Relaxed structures from a DFT study of an O vacancy near the interface of amorphous SiO2 on monolayer MoS2

They can include metastable forms and reference structures, such as a clean host or a free molecule. Learned potentials proposed many of the starting structures, and made any amorphous part.

A reaction's end (H9Mo16O85S32Si41, net moment 1 μB), relaxed in HSE06+D3(BJ):
183
Lattice="12.6898 0 0 0 10.9897 0 0 0 22.2049" pbc="T T T"
S 4.05 0.144 1.491
S 7.228 0.172 1.509
S 10.405 0.173 1.526
S 5.668 2.941 1.488
S 8.824 2.926 1.506
S 11.999 2.926 1.529
S 0.894 5.68 1.544
S 7.214 5.66 1.53
S 10.404 5.678 1.52
S 5.635 8.402 1.519
S 8.817 8.425 1.517
S 11.975 8.426 1.544
S 0.877 0.191 1.553
S 2.46 2.935 1.582
S 4.034 5.662 1.554
S 2.471 8.42 1.567
Mo 4.108 1.98 2.985
Mo 7.236 2.012 3.04
Mo 7.235 7.499 3.047
Mo 5.639 10.244 3.045
Mo 0.863 2.015 3.107
Mo 10.393 2.014 3.054
Mo 2.453 4.773 3.119
Mo 5.633 4.753 3.071
Mo 8.817 4.753 3.052
Mo 11.978 4.77 3.059
Mo 0.869 7.512 3.081
Mo 4.058 7.495 3.078
Mo 10.39 7.506 3.065
Mo 8.806 10.248 3.055
Mo 2.465 10.262 3.08
Mo 11.982 10.255 3.081
S 0.881 0.167 4.622
S 4.067 0.197 4.579
S 7.219 0.181 4.581
S 10.374 0.18 4.591
S 5.64 2.907 4.579
S 8.806 2.924 4.589
S 11.951 2.952 4.582
S 0.848 5.698 4.621
S 4.071 5.677 4.627
S 7.234 5.67 4.592
S 10.386 5.672 4.596
S 2.467 8.427 4.614
S 5.66 8.416 4.579
S 8.8 8.418 4.591
S 11.966 8.422 4.615
S 2.349 2.987 4.774
H 1.49 3.477 5.734
H 4.872 8.768 6.752
H 10.988 0.99 6.895
O 11.846 1.366 7.107
O 4.539 9.438 7.354
H 12.005 6.765 7.452
O 11.27 3.94 7.719
H 10.159 8.226 7.694
O 9.575 8.998 7.677
O 11.145 6.616 7.848
O 7.109 9.772 7.999
Si 12.029 2.567 8.171
Si 5.569 10.038 8.439
O 5.157 0.599 8.64
Si 10.932 5.221 8.671
Si 8.34 8.98 8.708
O 2.974 2.123 8.816
O 9.39 5.242 9.149
O 7.957 7.459 9.119
Si 1.423 2.312 9.238
O 5.407 3.06 9.403
Si 4.44 1.78 9.46
O 6.68 5.232 9.453
O 11.349 2.155 9.622
O 0.882 0.852 9.815
Si 8.071 5.993 9.753
O 12.006 5.111 9.868
O 5.456 9.3 9.866
O 8.692 9.742 10.085
Si 5.539 4.418 10.256
O 4.097 5.126 10.25
O 11.139 10.659 10.443
Si 12.08 0.977 10.475
O 1.298 3.414 10.453
O 1.67 5.994 10.488
O 3.677 7.607 10.722
Si 0.597 4.831 10.8
O 4.295 1.485 11.045
Si 9.627 10.607 11.036
O 9.052 1.142 11.133
Si 3.164 6.144 11.068
Si 4.489 8.92 11.076
O 3.394 10.078 11.326
O 8.162 5.946 11.368
O 5.862 4.263 11.842
O 12.366 1.391 12.019
O 10.573 5.882 12.037
Si 3.677 0.464 12.125
O 9.155 3.567 12.214
Si 8.591 2.059 12.386
O 0.207 4.961 12.379
Si 9.158 5.189 12.377
O 5.429 8.732 12.384
O 6.972 2.074 12.453
O 0.712 10.018 12.537
O 9.628 9.983 12.536
O 2.307 1.098 12.682
O 3.153 5.902 12.678
O 12.481 7.568 12.789
Si 0.785 0.613 12.899
Si 11.873 6.085 12.964
Si 6.046 3.242 13.071
O 4.731 0.075 13.297
Si 0.671 8.717 13.485
Si 5.726 9.81 13.559
O 7.248 10.305 13.579
O 9.069 1.247 13.721
O 4.642 2.74 13.709
O 2.181 8.15 13.692
Si 8.814 10.625 13.791
O 8.857 5.532 13.917
Si 2.765 6.678 14.043
O 6.843 3.878 14.338
O 0.396 0.827 14.44
O 11.377 5.962 14.501
O 1.591 5.946 14.912
O 4.115 6.798 14.935
O 0.058 9.225 14.908
O 5.44 9.103 14.97
Si 9.864 5.989 15.09
Si 4.047 2.799 15.219
O 2.79 3.774 15.22
O 9.337 10.009 15.169
O 9.268 7.413 15.555
Si 0.259 10.685 15.585
O 3.572 1.354 15.747
Si 6.738 3.64 15.937
Si 4.774 7.94 15.861
Si 1.786 4.755 15.995
O 5.168 3.389 16.235
O 9.876 4.952 16.325
Si 9.214 8.85 16.277
O 7.574 2.32 16.396
O 1.625 10.676 16.435
O 11.746 0.156 16.511
O 0.489 3.886 16.474
O 7.33 4.873 16.811
O 3.622 8.63 16.76
O 5.906 7.38 16.891
Si 2.664 0.798 16.96
O 7.832 9.109 17.108
O 10.491 8.866 17.247
O 2.432 5.365 17.354
Si 8.803 4.864 17.531
O 9.591 1.092 17.561
O 1.873 2 17.685
Si 8.334 2.053 17.813
Si 0.595 2.993 17.849
Si 11.136 0.789 17.853
O 3.614 0.037 18.015
Si 6.644 8.378 17.955
O 11.962 2.142 18.198
Si 3.823 9.427 18.155
O 8.906 3.478 18.349
O 9.117 6.088 18.505
O 5.415 9.29 18.547
H 6.747 0.739 18.73
O 12.636 8.489 18.736
Si 11.115 9.047 18.724
O 7.324 1.475 18.931
Si 2.081 5.202 18.942
O 0.955 4.022 19.046
O 11.202 10.65 19.024
O 2.691 8.852 19.15
O 7.378 7.778 19.261
H 3.922 4.086 19.545
O 1.496 6.561 19.544
Si 1.284 8.157 19.603
Si 8.848 7.19 19.657
O 10.072 8.262 19.696
O 3.413 4.858 19.79
O 8.798 6.554 21.129
O 0.928 8.679 21.082
H 8.009 6.096 21.424
H 1.621 8.65 21.749

A reaction's end (H9Mo16O85S32Si41, net moment 1 μB), relaxed in HSE06+D3(BJ):
183
Lattice="12.6898 0 0 0 10.9897 0 0 0 22.2049" pbc="T T T"
S 1.484 2.634 1.663
S 4.657 2.633 1.664
S 7.826 2.636 1.66
S 11.002 2.633 1.661
S 3.073 5.373 1.663
S 6.248 5.376 1.667
S 9.407 5.374 1.678
S 12.588 5.379 1.664
S 1.492 8.127 1.686
S 4.662 8.126 1.668
S 7.83 8.132 1.666
S 11.002 8.134 1.663
S 3.071 10.879 1.661
S 6.246 10.875 1.663
S 9.416 10.87 1.665
S 12.588 10.876 1.663
Mo 3.07 1.717 3.195
Mo 6.243 1.718 3.194
Mo 9.408 1.717 3.188
Mo 12.589 1.714 3.195
Mo 1.484 4.462 3.198
Mo 4.659 4.461 3.199
Mo 7.826 4.458 3.205
Mo 11 4.467 3.196
Mo 3.073 7.201 3.199
Mo 6.255 7.206 3.196
Mo 9.415 7.216 3.195
Mo 12.582 7.212 3.192
Mo 1.486 9.969 3.199
Mo 4.656 9.967 3.194
Mo 7.827 9.958 3.201
Mo 11.006 9.962 3.2
S 1.486 2.631 4.73
S 4.658 2.63 4.731
S 7.827 2.627 4.732
S 10.995 2.633 4.704
S 3.072 5.373 4.731
S 6.244 5.378 4.735
S 9.415 5.384 4.732
S 12.586 5.385 4.728
S 1.484 8.129 4.726
S 4.664 8.121 4.709
S 7.834 8.124 4.73
S 11.006 8.128 4.72
S 3.071 10.882 4.728
S 6.244 10.882 4.723
S 9.415 10.88 4.726
S 12.59 10.877 4.733
H 4.713 9.032 6.694
H 9.631 1.115 6.849
H 11.885 6.45 6.976
H 12.353 1.786 7.115
O 4.676 9.689 7.402
H 10.476 8.181 7.643
O 9.924 8.977 7.637
O 9.835 1.549 7.684
O 11.127 3.947 7.674
O 11.423 6.568 7.814
O 7.379 9.64 7.769
Si 11.225 2.341 7.87
Si 5.921 10.033 8.334
Si 8.645 9.038 8.591
O 5.781 0.628 8.706
Si 11.133 5.212 8.662
O 8.334 7.598 9.259
O 3.522 1.94 9.369
O 9.679 5.346 9.353
O 11.588 2.202 9.48
O 5.905 3.138 9.495
Si 5.137 1.752 9.617
O 6.957 5.439 9.553
O 1.123 0.885 9.719
O 5.838 9.203 9.73
O 12.297 5.003 9.783
O 8.854 10.046 9.839
Si 8.375 6.138 9.885
Si 2.198 1.964 10.234
O 4.366 5.111 10.215
Si 12.279 1.035 10.301
Si 5.867 4.537 10.305
O 1.96 5.975 10.429
O 11.361 10.711 10.358
O 1.592 3.391 10.568
O 3.981 7.621 10.711
Si 0.857 4.846 10.757
Si 4.863 8.916 10.945
Si 9.808 10.761 10.875
O 9.373 1.332 11.046
Si 3.447 6.153 11.022
O 3.808 10.154 11.083
O 5.158 1.393 11.213
O 8.439 6.049 11.509
O 2.603 1.285 11.883
O 12.639 1.416 11.874
O 6.094 4.428 11.908
Si 4.134 0.448 11.978
O 10.908 6.113 12.026
O 9.649 3.702 12.178
Si 8.999 2.231 12.338
O 0.482 5.039 12.333
O 5.745 8.864 12.306
O 1.235 10.085 12.345
O 9.697 10.066 12.341
Si 9.553 5.315 12.406
O 7.398 2.343 12.462
Si 1.144 0.669 12.635
O 3.448 5.928 12.636
O 0.233 7.681 12.709
Si 12.236 6.234 12.928
Si 6.417 3.429 13.124
O 4.723 0 13.395
Si 1.137 8.82 13.373
Si 5.96 9.893 13.543
O 7.392 10.609 13.504
O 9.44 1.33 13.627
O 2.624 8.235 13.623
Si 9.007 10.745 13.651
O 5.077 2.795 13.795
O 9.328 5.529 13.976
Si 3.155 6.741 14.005
O 1.17 0.966 14.191
O 7.186 4.137 14.361
O 11.8 6.148 14.483
O 0.515 9.456 14.729
O 1.984 6.064 14.909
O 4.518 6.847 14.875
O 5.843 9.118 14.924
O 9.536 10.036 14.973
Si 10.306 6.083 15.126
Si 4.505 2.954 15.316
O 3.253 3.936 15.255
Si 0.797 10.901 15.408
O 9.62 7.475 15.554
Si 5.169 7.971 15.838
O 4.046 1.516 15.862
Si 7.174 3.835 15.956
Si 2.214 4.898 16.019
O 12.238 0.493 16.192
Si 9.55 8.961 16.167
O 7.988 2.469 16.298
O 5.614 3.59 16.303
O 2.085 10.82 16.345
O 0.937 3.988 16.445
O 10.399 5.086 16.385
O 4.022 8.684 16.718
O 7.845 5.013 16.838
O 6.316 7.421 16.843
Si 3.095 0.904 17.012
O 10.923 9.106 16.986
O 8.208 9.202 17.059
O 10.023 1.161 17.303
O 2.806 5.535 17.386
Si 11.58 0.944 17.607
Si 9.308 4.928 17.579
O 2.244 2.068 17.718
Si 8.778 2.103 17.68
Si 0.996 3.107 17.832
Si 7.053 8.419 17.918
O 3.998 0.063 18.035
O 12.318 2.304 18.074
Si 4.211 9.449 18.143
O 9.383 3.484 18.285
O 0.378 8.572 18.464
Si 11.57 9.191 18.471
O 5.805 9.297 18.519
H 7.162 0.786 18.574
O 9.618 6.068 18.645
O 11.737 10.789 18.74
O 7.813 1.454 18.787
O 1.32 4.134 19.03
Si 2.428 5.333 18.968
O 3.065 8.857 19.101
O 7.838 7.804 19.175
O 10.498 8.451 19.427
Si 1.597 8.26 19.514
O 1.76 6.656 19.583
Si 9.338 7.328 19.621
O 3.801 4.95 19.715
H 3.821 4.914 20.673
O 1.099 8.914 20.884
O 9.405 6.958 21.168
H 8.967 6.204 21.564
H 1.394 8.618 21.755

A reaction's end (H9Mo16O85S32Si41, net moment 1 μB), relaxed in r2SCAN+rVV10:
183
Lattice="12.6898 0 0 0 10.9897 0 0 0 22.2049" pbc="T T T"
S 1.587 2.526 1.668
S 4.76 2.526 1.665
S 7.934 2.529 1.664
S 11.108 2.527 1.666
S 0.002 5.27 1.674
S 3.175 5.27 1.675
S 6.352 5.271 1.672
S 9.522 5.268 1.681
S 1.599 8.011 1.704
S 4.761 8.015 1.678
S 7.934 8.02 1.674
S 11.107 8.019 1.667
S 0.005 10.765 1.669
S 3.174 10.764 1.669
S 6.346 10.764 1.665
S 9.521 10.765 1.666
Mo 0.003 1.606 3.224
Mo 3.176 1.607 3.222
Mo 6.349 1.61 3.217
Mo 9.518 1.611 3.217
Mo 1.591 4.354 3.231
Mo 4.763 4.353 3.228
Mo 7.936 4.353 3.232
Mo 11.107 4.355 3.232
Mo 3.181 7.092 3.241
Mo 6.356 7.101 3.23
Mo 9.521 7.105 3.228
Mo 12.688 7.1 3.23
Mo 1.59 9.857 3.234
Mo 4.761 9.854 3.228
Mo 7.933 9.851 3.225
Mo 11.11 9.853 3.226
S 1.589 2.518 4.781
S 4.763 2.52 4.782
S 7.931 2.52 4.782
S 11.106 2.519 4.771
S 0.004 5.27 4.79
S 3.178 5.26 4.793
S 6.35 5.268 4.787
S 9.518 5.274 4.79
S 1.587 8.019 4.792
S 4.769 8.014 4.777
S 7.937 8.021 4.789
S 11.107 8.025 4.775
S 0 10.77 4.791
S 3.175 10.774 4.784
S 6.351 10.776 4.772
S 9.518 10.773 4.777
H 4.777 8.945 6.988
H 9.581 0.959 7.141
H 12.114 6.74 7.289
O 4.803 9.827 7.373
O 11.026 4.019 7.629
H 10.485 8.318 7.628
O 9.945 9.127 7.608
O 9.684 1.672 7.782
H 1.492 2.996 7.794
O 11.279 6.668 7.764
Si 11.132 2.412 7.896
O 7.465 9.864 7.871
Si 5.975 10.186 8.424
Si 11.059 5.294 8.628
Si 8.71 9.156 8.644
O 5.787 0.758 8.771
O 3.542 2.151 8.942
Si 1.969 2.456 9.076
O 8.342 7.673 9.157
O 9.603 5.396 9.308
O 1.198 1.048 9.439
O 11.647 2.341 9.459
O 5.899 3.257 9.456
O 6.888 5.588 9.522
Si 5.016 1.92 9.563
O 12.279 5.151 9.675
O 5.852 9.29 9.764
Si 8.326 6.238 9.85
O 9.024 10.01 9.974
Si 12.463 1.164 10.221
O 4.335 5.212 10.219
O 11.511 10.843 10.247
O 1.618 3.525 10.268
Si 5.839 4.635 10.287
O 1.924 6.125 10.364
Si 0.87 4.919 10.623
O 3.943 7.745 10.65
Si 10.02 10.833 10.904
O 9.455 1.367 11.048
Si 3.405 6.279 10.986
Si 4.847 9.014 10.98
O 4.88 1.649 11.153
O 3.846 10.267 11.189
O 8.414 6.181 11.47
O 0.131 1.542 11.762
O 6.148 4.494 11.877
O 10.888 6.109 11.97
Si 4.117 0.593 12.1
O 9.518 3.767 12.136
O 0.482 5.037 12.213
Si 8.959 2.254 12.308
O 5.765 8.812 12.306
O 7.337 2.28 12.37
Si 9.494 5.383 12.362
O 1.097 10.146 12.379
O 10.06 10.191 12.404
O 2.706 1.232 12.549
O 3.399 6.052 12.6
Si 1.171 0.751 12.713
O 0.226 7.67 12.683
Si 12.237 6.213 12.853
Si 6.4 3.412 13.042
O 5.072 0.124 13.326
Si 1.046 8.871 13.372
O 7.636 10.424 13.389
Si 6.125 9.884 13.477
O 9.416 1.413 13.638
O 2.568 8.345 13.644
O 5.019 2.871 13.707
Si 9.194 10.78 13.657
O 9.261 5.626 13.931
Si 3.109 6.848 13.978
O 0.73 0.991 14.243
O 7.221 4.037 14.303
O 11.791 6.079 14.412
O 4.488 6.919 14.844
O 0.378 9.408 14.764
O 1.935 6.135 14.865
O 5.955 9.145 14.891
O 9.691 10.144 15.04
Si 10.299 6.115 15.061
Si 4.429 2.983 15.216
O 3.188 3.985 15.215
Si 0.594 10.88 15.425
O 9.695 7.547 15.501
O 3.936 1.537 15.725
Si 5.18 8.043 15.778
Si 7.135 3.804 15.903
Si 2.146 4.955 15.96
O 5.561 3.572 16.228
Si 9.597 9.006 16.176
O 7.956 2.467 16.347
O 10.338 5.107 16.325
O 1.96 10.856 16.284
O 12.092 0.39 16.354
O 0.855 4.063 16.411
O 4.024 8.801 16.622
O 7.766 5.03 16.764
Si 2.991 0.947 16.892
O 6.271 7.475 16.855
O 8.208 9.238 17.007
O 10.886 9.077 17.131
O 2.752 5.593 17.33
O 9.934 1.185 17.518
Si 9.231 5.001 17.505
O 2.194 2.139 17.634
Si 11.507 0.952 17.744
Si 8.704 2.185 17.769
Si 0.935 3.161 17.783
O 3.92 0.158 17.949
Si 7.027 8.513 17.876
Si 4.196 9.555 18.05
O 12.278 2.336 18.104
O 9.31 3.6 18.307
O 5.794 9.443 18.445
O 9.523 6.213 18.507
O 0.356 8.613 18.574
Si 11.537 9.213 18.601
H 7.108 0.885 18.693
O 7.676 1.635 18.888
Si 2.419 5.365 18.919
O 11.672 10.813 18.905
O 1.295 4.179 18.992
O 3.085 8.917 19.033
O 7.781 7.943 19.188
H 4.293 4.254 19.432
Si 1.651 8.301 19.519
O 1.832 6.697 19.595
Si 9.26 7.379 19.598
O 10.486 8.451 19.585
O 3.764 4.994 19.738
O 1.24 8.944 20.939
O 9.232 6.829 21.113
H 8.522 6.236 21.368
H 1.669 8.644 21.749

A reaction's end (H9Mo16O85S32Si41, net moment 1 μB), relaxed in r2SCAN+rVV10:
183
Lattice="12.6898 0 0 0 10.9897 0 0 0 22.2049" pbc="T T T"
S 4.042 0.222 1.538
S 7.221 0.216 1.528
S 8.81 2.945 1.52
S 2.462 2.979 1.543
S 5.632 2.96 1.531
S 11.987 2.97 1.531
S 4.04 5.711 1.54
S 7.208 5.693 1.522
S 10.399 5.683 1.497
S 5.62 8.464 1.519
S 8.79 8.476 1.486
S 0.868 0.213 1.56
S 10.415 0.206 1.555
S 0.884 5.743 1.564
S 2.458 8.46 1.591
S 11.985 8.468 1.606
Mo 10.344 7.515 3.017
Mo 7.222 2.045 3.085
Mo 0.882 2.06 3.096
Mo 4.053 2.053 3.094
Mo 10.396 2.052 3.09
Mo 2.466 4.805 3.111
Mo 5.631 4.79 3.088
Mo 8.81 4.781 3.067
Mo 11.981 4.808 3.089
Mo 4.064 7.538 3.1
Mo 7.222 7.544 3.053
Mo 2.473 10.308 3.114
Mo 5.635 10.294 3.087
Mo 8.805 10.284 3.087
Mo 0.885 7.556 3.161
Mo 11.993 10.302 3.153
S 7.221 0.215 4.644
S 5.642 2.963 4.649
S 8.806 2.968 4.641
S 11.981 2.988 4.628
S 7.23 5.714 4.621
S 10.38 5.72 4.621
S 8.805 8.44 4.614
S 5.667 8.451 4.626
S 4.066 0.231 4.658
S 10.361 0.225 4.651
S 0.902 0.254 4.67
S 2.47 2.968 4.658
S 0.87 5.697 4.679
S 4.064 5.709 4.661
S 2.505 8.47 4.674
S 12.083 8.53 4.853
H 0.265 9.067 5.794
H 10.962 0.964 6.98
H 4.793 8.578 6.986
O 11.841 1.325 7.144
H 11.855 6.581 7.191
O 4.548 9.391 7.436
O 11.279 3.919 7.72
H 10.206 8.227 7.703
O 9.636 9.014 7.697
O 11.133 6.581 7.829
O 7.147 9.759 8.008
Si 12.056 2.554 8.18
Si 5.613 10.019 8.48
O 5.189 0.583 8.633
Si 10.939 5.195 8.68
Si 8.386 8.974 8.717
O 3.009 2.11 8.823
O 8.003 7.445 9.1
Si 1.457 2.31 9.244
O 9.404 5.207 9.189
O 5.45 3.045 9.394
O 6.682 5.248 9.45
Si 4.476 1.766 9.46
O 11.379 2.165 9.645
O 0.917 0.852 9.84
Si 8.085 5.986 9.762
O 12.021 5.105 9.874
O 5.545 9.319 9.934
O 8.726 9.717 10.11
Si 5.552 4.409 10.246
O 4.091 5.087 10.24
O 11.177 10.653 10.447
Si 12.109 0.981 10.494
O 1.336 3.421 10.457
O 1.681 6.012 10.5
O 3.735 7.589 10.678
Si 0.617 4.832 10.805
O 4.342 1.471 11.048
Si 9.667 10.596 11.049
O 9.086 1.131 11.134
Si 3.188 6.14 11.056
Si 4.524 8.902 11.097
O 3.419 10.061 11.33
O 8.162 5.957 11.381
O 5.884 4.26 11.834
O 12.383 1.4 12.041
O 10.586 5.879 12.043
Si 3.707 0.454 12.127
O 9.154 3.564 12.203
O 6.976 2.045 12.425
Si 8.6 2.049 12.38
O 0.226 4.951 12.388
Si 9.165 5.188 12.38
O 5.414 8.684 12.438
O 0.725 10.023 12.534
O 9.678 9.983 12.557
O 2.336 1.101 12.674
O 3.195 5.916 12.673
O 12.511 7.56 12.788
Si 0.813 0.617 12.909
Si 11.891 6.08 12.971
Si 6.055 3.219 13.05
O 4.756 0.062 13.307
Si 0.694 8.719 13.483
Si 5.743 9.79 13.584
O 7.273 10.274 13.566
O 9.069 1.248 13.728
O 4.641 2.723 13.68
O 2.218 8.172 13.683
Si 8.834 10.62 13.8
O 8.864 5.519 13.924
Si 2.795 6.693 14.038
O 6.859 3.843 14.323
O 0.448 0.824 14.46
O 11.391 5.963 14.512
O 1.601 5.965 14.89
O 0.074 9.218 14.911
O 4.135 6.803 14.953
O 5.47 9.113 15.017
Si 9.871 5.981 15.098
Si 4.037 2.785 15.19
O 2.788 3.776 15.183
O 9.349 10.014 15.188
O 9.265 7.406 15.564
Si 0.266 10.678 15.599
O 3.541 1.339 15.71
Si 6.738 3.618 15.925
Si 4.789 7.941 15.894
Si 1.792 4.762 15.968
O 5.162 3.365 16.214
O 9.883 4.936 16.33
Si 9.227 8.845 16.29
O 7.575 2.3 16.398
O 0.488 3.901 16.448
O 11.727 0.161 16.49
O 1.61 10.663 16.492
O 7.324 4.862 16.793
O 3.629 8.631 16.788
O 5.918 7.377 16.932
Si 2.662 0.805 16.959
O 7.852 9.112 17.135
O 10.519 8.854 17.244
O 2.452 5.366 17.327
Si 8.793 4.86 17.527
O 9.585 1.081 17.587
O 1.885 2.027 17.672
Si 11.141 0.788 17.849
Si 8.325 2.045 17.827
Si 0.593 3.011 17.829
O 3.641 0.066 18.008
Si 6.659 8.388 17.987
O 11.964 2.151 18.181
Si 3.839 9.454 18.172
O 8.89 3.479 18.359
O 9.101 6.106 18.482
O 5.434 9.316 18.565
H 6.732 0.73 18.738
O 12.667 8.477 18.718
Si 11.145 9.041 18.721
O 7.306 1.473 18.942
Si 2.105 5.201 18.92
O 0.947 4.048 19.023
O 11.236 10.647 19.02
O 2.708 8.901 19.184
O 7.39 7.798 19.303
H 3.923 4.033 19.503
O 1.562 6.573 19.538
Si 1.308 8.164 19.606
Si 8.866 7.193 19.66
O 10.101 8.257 19.699
O 3.434 4.817 19.76
O 8.838 6.531 21.125
O 0.899 8.662 21.082
H 8.048 6.064 21.415
H 1.577 8.658 21.771

A reaction's end (H9Mo16O85S32Si41, net moment 1 μB), relaxed in r2SCAN+rVV10:
183
Lattice="12.6898 0 0 0 10.9897 0 0 0 22.2049" pbc="T T T"
S 1.024 0.057 1.591
S 4.197 0.06 1.583
S 7.373 0.056 1.586
S 10.547 0.053 1.59
S 2.61 2.812 1.581
S 5.788 2.807 1.58
S 8.964 2.799 1.584
S 12.131 2.803 1.581
S 7.369 5.547 1.584
S 1.028 5.559 1.584
S 4.198 5.553 1.585
S 10.548 5.554 1.578
S 2.617 8.304 1.607
S 5.786 8.305 1.581
S 8.963 8.313 1.584
S 12.122 8.301 1.596
Mo 1.029 1.892 3.14
Mo 4.2 1.895 3.133
Mo 7.372 1.889 3.138
Mo 10.55 1.886 3.144
Mo 2.613 4.64 3.143
Mo 5.784 4.635 3.14
Mo 8.963 4.635 3.134
Mo 12.131 4.638 3.135
Mo 1.022 7.384 3.148
Mo 4.207 7.381 3.143
Mo 7.378 7.386 3.129
Mo 10.54 7.383 3.141
Mo 5.785 10.137 3.143
Mo 8.958 10.132 3.149
Mo 2.615 10.142 3.15
Mo 12.13 10.132 3.152
S 1.028 0.066 4.708
S 4.201 0.077 4.693
S 7.369 0.063 4.702
S 10.541 0.055 4.704
S 2.616 2.807 4.697
S 5.786 2.805 4.697
S 8.96 2.805 4.695
S 12.139 2.812 4.69
S 10.541 5.549 4.686
S 1.022 5.552 4.702
S 4.202 5.551 4.7
S 7.376 5.554 4.691
S 2.616 8.302 4.7
S 5.798 8.296 4.687
S 8.951 8.293 4.695
S 12.124 8.296 4.708
H 4.609 8.632 7.069
H 11.248 1.547 7.151
H 11.864 6.785 7.36
O 4.539 9.541 7.373
H 8.426 1.975 7.453
O 10.785 3.975 7.654
O 10.988 6.648 7.735
H 10.183 8.252 7.688
O 9.664 9.074 7.716
O 7.169 9.811 7.921
Si 10.541 2.421 8.096
O 8.975 2.025 8.239
Si 5.652 10.065 8.425
Si 10.768 5.282 8.61
O 5.35 0.643 8.653
Si 8.392 9.071 8.698
O 3.147 2.051 8.938
Si 1.575 2.393 9.032
O 7.95 7.577 9.134
O 9.299 5.358 9.265
O 0.763 1.003 9.402
O 5.545 3.109 9.432
Si 4.633 1.788 9.521
O 6.577 5.426 9.491
O 11.197 2.299 9.589
O 11.97 5.178 9.679
Si 7.989 6.137 9.821
O 5.554 9.274 9.829
O 8.684 9.847 10.082
O 1.244 3.465 10.238
O 4.016 5.063 10.228
Si 12.07 1.114 10.262
Si 5.521 4.486 10.268
O 11.152 10.768 10.296
O 1.637 6.057 10.382
Si 0.548 4.879 10.62
O 3.728 7.597 10.641
Si 3.124 6.162 10.997
Si 4.553 8.904 11.022
Si 9.677 10.708 10.982
O 9.086 1.228 11.12
O 4.533 1.472 11.105
O 3.485 10.097 11.256
O 8.072 6.072 11.441
O 12.5 1.463 11.79
O 5.845 4.352 11.856
O 10.537 5.977 11.968
Si 3.778 0.459 12.106
O 9.139 3.655 12.166
O 0.159 4.967 12.209
O 6.981 2.135 12.428
Si 8.602 2.136 12.364
Si 9.132 5.275 12.359
O 5.465 8.707 12.352
O 0.742 10.048 12.393
O 9.751 10.087 12.49
O 2.377 1.115 12.561
O 3.101 5.946 12.612
Si 0.836 0.648 12.734
O 12.534 7.582 12.687
Si 11.881 6.113 12.853
Si 6.055 3.298 13.054
O 4.759 0.034 13.328
Si 0.688 8.766 13.376
Si 5.802 9.79 13.519
O 7.318 10.315 13.464
O 2.208 8.226 13.633
O 9.081 1.319 13.704
O 4.66 2.775 13.697
Si 8.873 10.683 13.733
O 8.89 5.558 13.922
Si 2.769 6.741 13.983
O 0.399 0.88 14.268
O 6.863 3.94 14.315
O 11.433 5.967 14.41
O 0.036 9.297 14.779
O 1.591 6.019 14.859
O 4.136 6.83 14.864
O 5.586 9.069 14.937
Si 9.939 6.016 15.056
O 9.367 10.057 15.121
Si 4.07 2.868 15.207
O 2.813 3.849 15.197
Si 0.257 10.764 15.446
O 9.361 7.452 15.513
O 3.598 1.417 15.72
Si 4.825 7.946 15.809
Si 6.768 3.704 15.915
Si 1.793 4.834 15.951
O 5.191 3.472 16.224
Si 9.27 8.89 16.228
O 9.964 4.992 16.307
O 1.629 10.732 16.297
O 11.762 0.263 16.39
O 7.588 2.369 16.366
O 0.496 3.956 16.417
O 3.665 8.683 16.669
O 7.397 4.932 16.777
Si 2.655 0.834 16.893
O 5.922 7.374 16.878
O 7.88 9.111 17.062
O 10.56 8.933 17.187
O 2.425 5.46 17.314
O 9.593 1.102 17.51
Si 8.87 4.907 17.5
O 1.851 2.03 17.62
Si 11.158 0.844 17.764
Si 8.358 2.092 17.778
Si 0.592 3.05 17.786
Si 6.678 8.397 17.912
O 3.585 0.059 17.961
O 11.941 2.222 18.123
Si 3.853 9.457 18.083
O 8.956 3.511 18.312
O 9.177 6.136 18.477
O 5.452 9.341 18.472
H 6.785 0.775 18.718
O 12.683 8.52 18.718
Si 11.17 9.106 18.672
O 7.348 1.53 18.908
Si 2.098 5.244 18.905
O 11.285 10.714 18.94
O 0.967 4.065 18.992
O 2.747 8.84 19.084
O 7.407 7.811 19.232
H 3.972 4.131 19.415
O 1.52 6.583 19.568
Si 8.893 7.249 19.62
Si 1.334 8.185 19.583
O 10.102 8.344 19.642
O 3.445 4.873 19.72
O 8.871 6.628 21.105
O 1.005 8.749 21.059
H 8.116 6.104 21.386
H 1.7 8.698 21.727
